Relaxed structures from a DFT study of Al vacancy in Al3V (I4/mmm)

They can include metastable forms and reference structures, such as a clean host or a free molecule. Learned potentials proposed many of the starting structures, and made any amorphous part.

A periodic cell (Al80V27), relaxed in r2SCAN:
107
Lattice="0 -11.2342 0 -11.2342 0 0 5.6171 -5.6171 -12.3617" pbc="T T T"
V -5.617 -13.105 -12.355
V -1.874 -13.105 -12.355
Al -3.745 -11.234 -12.35
V -5.617 -9.363 -12.355
V -1.874 -9.362 -12.355
Al -5.62 -14.977 -10.301
Al -1.871 -14.977 -10.301
Al 1.872 -14.977 -10.313
Al -3.745 -13.108 -10.29
Al -0.002 -13.108 -10.301
Al 3.746 -13.108 -10.301
Al -5.619 -11.234 -10.29
Al -1.872 -11.234 -10.29
Al 1.872 -11.234 -10.301
Al -3.745 -9.36 -10.29
Al -0.002 -9.36 -10.301
Al 3.746 -9.36 -10.301
Al -5.62 -7.491 -10.301
Al -1.871 -7.491 -10.301
Al 1.872 -7.491 -10.313
Al -3.745 -5.617 -10.301
Al -0.002 -5.617 -10.313
Al 3.746 -5.617 -10.313
Al 1.872 -5.617 -8.252
V 0.001 -14.98 -8.248
V 3.743 -14.98 -8.247
Al -5.61 -13.099 -8.209
Al -1.88 -13.099 -8.209
Al 1.872 -13.106 -8.239
V -3.745 -11.234 -8.211
V 0.002 -11.234 -8.24
V 3.742 -11.234 -8.24
Al -5.61 -9.369 -8.209
Al -1.88 -9.369 -8.209
Al 1.872 -9.362 -8.239
V -3.745 -7.487 -8.24
V 0 -7.488 -8.247
V 3.743 -7.489 -8.248
Al -5.617 -5.617 -8.239
Al -1.873 -5.617 -8.239
V -3.745 -3.747 -8.241
Al -7.489 -13.103 -6.175
Al -0.001 -13.103 -6.175
Al 1.872 -11.234 -6.177
Al -7.489 -9.365 -6.175
Al -0.001 -9.365 -6.175
Al -5.614 -7.49 -6.175
Al -1.876 -7.49 -6.175
Al 1.872 -7.489 -6.187
Al -7.49 -5.617 -6.187
Al -3.745 -5.617 -6.177
Al 0 -5.617 -6.187
Al -5.614 -3.744 -6.175
Al -1.876 -3.744 -6.175
Al 1.872 -3.745 -6.187
Al -3.745 -13.077 -6.102
Al -5.589 -11.234 -6.102
Al -1.901 -11.234 -6.102
Al -3.745 -9.391 -6.102
V 1.872 -13.104 -4.12
Al -7.465 -11.234 -4.12
Al -0.025 -11.235 -4.12
V 1.871 -9.364 -4.12
V -5.669 -9.31 -4.12
V -1.821 -9.31 -4.12
Al -7.498 -7.482 -4.12
Al -3.745 -7.514 -4.12
Al 0.007 -7.481 -4.121
V -5.615 -5.617 -4.12
V -1.875 -5.617 -4.121
V 1.872 -5.617 -4.12
Al -7.498 -3.752 -4.121
Al 0.007 -3.752 -4.12
Al -3.746 -3.72 -4.121
V -5.669 -1.923 -4.12
V -1.821 -1.924 -4.121
Al -9.362 -11.234 -2.064
Al -5.589 -11.234 -2.138
Al -1.901 -11.234 -2.138
Al -7.489 -9.364 -2.066
Al -3.745 -9.391 -2.139
Al -0.001 -9.364 -2.066
Al -9.362 -7.488 -2.054
Al -5.614 -7.49 -2.066
Al -1.876 -7.49 -2.066
Al -7.49 -5.617 -2.054
Al -3.745 -5.617 -2.064
Al 0 -5.617 -2.054
Al -9.362 -3.745 -2.054
Al -5.614 -3.744 -2.066
Al -1.876 -3.744 -2.066
Al -7.489 -1.869 -2.066
Al -0.001 -1.869 -2.066
Al -3.745 -1.842 -2.14
V -3.745 -11.234 -0.03
Al -9.362 -9.362 -0.002
Al -5.611 -9.368 -0.032
Al -1.88 -9.369 -0.032
V -3.745 -7.487 0
Al -5.617 -5.617 -0.002
Al -1.873 -5.617 -0.002
V -3.745 -3.747 -0.001
Al -9.362 -1.872 -0.002
Al -5.611 -1.865 -0.032
Al -1.88 -1.865 -0.032
V -11.233 0 -0.001
V -7.492 0 -0.001

A periodic cell (Al80V27), relaxed in r2SCAN:
107
Lattice="0 -11.2342 0 -11.2342 0 0 5.6171 -5.6171 -12.3617" pbc="T T T"
Al 3.744 -14.979 -12.356
Al 3.744 -7.488 -12.356
V -5.616 -5.617 -12.349
V 1.869 -5.617 -12.349
Al -5.615 -14.98 -10.295
Al -1.873 -14.966 -10.291
Al 1.868 -14.98 -10.295
Al -3.749 -13.1 -10.303
Al 0.002 -13.1 -10.304
Al 3.744 -13.109 -10.297
Al -5.622 -11.234 -10.306
Al -1.873 -11.234 -10.312
Al 1.875 -11.234 -10.306
Al -3.749 -9.367 -10.303
Al 0.002 -9.367 -10.304
Al 3.744 -9.358 -10.297
Al -5.615 -7.487 -10.295
Al -1.873 -7.501 -10.291
Al 1.868 -7.487 -10.295
Al -3.738 -5.617 -10.298
Al -0.009 -5.617 -10.298
Al 3.744 -5.616 -10.29
V -3.799 -11.234 -8.304
V 0.052 -11.233 -8.305
V -3.736 -14.971 -8.246
V -0.011 -14.971 -8.246
Al -5.614 -13.106 -8.229
Al 1.867 -13.106 -8.229
Al -1.873 -13.03 -8.219
V 3.744 -11.234 -8.239
Al -5.614 -9.361 -8.228
Al -1.874 -9.437 -8.219
Al 1.868 -9.361 -8.228
V -7.49 -7.49 -8.236
V -3.736 -7.496 -8.246
V -0.011 -7.496 -8.246
Al -5.611 -5.616 -8.222
Al -1.873 -5.617 -8.237
Al 1.864 -5.617 -8.222
V 3.743 -3.743 -8.236
Al -7.491 -13.099 -6.179
Al -3.615 -12.975 -6.18
Al -0.132 -12.974 -6.181
Al -5.595 -11.234 -6.175
Al 1.849 -11.234 -6.175
Al -3.614 -9.493 -6.18
Al -0.133 -9.493 -6.18
Al -7.49 -9.368 -6.178
Al -5.576 -7.531 -6.18
Al -1.873 -7.512 -6.185
Al 1.829 -7.531 -6.18
Al -7.491 -5.617 -6.18
Al -3.738 -5.617 -6.182
Al -0.008 -5.617 -6.182
Al -5.576 -3.702 -6.18
Al -1.873 -3.721 -6.185
Al 1.829 -3.702 -6.18
V -5.611 -13.096 -4.114
V 1.864 -13.096 -4.115
Al -7.49 -11.234 -4.124
Al -3.67 -11.234 -4.141
Al -0.077 -11.234 -4.141
V -5.611 -9.371 -4.114
V 1.864 -9.371 -4.115
V -1.873 -9.309 -4.056
Al -7.491 -7.496 -4.138
Al -3.746 -7.493 -4.132
Al -0.001 -7.493 -4.132
V -5.617 -5.617 -4.124
V -1.873 -5.617 -4.122
V 1.87 -5.617 -4.124
Al -7.49 -3.737 -4.139
Al -3.746 -3.741 -4.132
Al -0.001 -3.74 -4.132
V -1.874 -1.925 -4.056
Al -9.375 -11.234 -2.069
Al -5.606 -11.234 -2.069
Al -7.49 -9.369 -2.062
Al -3.74 -9.358 -2.057
Al -0.007 -9.358 -2.057
Al -9.361 -7.492 -2.065
Al -5.62 -7.492 -2.065
Al -1.873 -7.485 -2.054
Al -7.491 -5.617 -2.07
Al -3.749 -5.617 -2.063
Al 0.002 -5.617 -2.063
Al -9.361 -3.741 -2.065
Al -5.62 -3.741 -2.065
Al -1.873 -3.748 -2.055
Al -7.49 -1.864 -2.062
Al -3.74 -1.875 -2.057
Al -0.007 -1.875 -2.057
Al -1.873 -11.234 -2.049
Al -9.362 -9.362 0.001
Al -5.619 -9.362 0.001
V -7.49 -7.491 -0.012
V -3.746 -7.489 0.001
V -0.001 -7.489 0.001
Al -9.362 -5.617 -0.005
Al -5.619 -5.617 -0.004
Al -1.873 -5.617 0.001
V -7.49 -3.742 -0.012
V -3.746 -3.744 0.001
V -0.001 -3.744 0.001
Al -9.362 -1.871 0.001
Al -5.619 -1.871 0.001
V -7.49 0.001 0.001
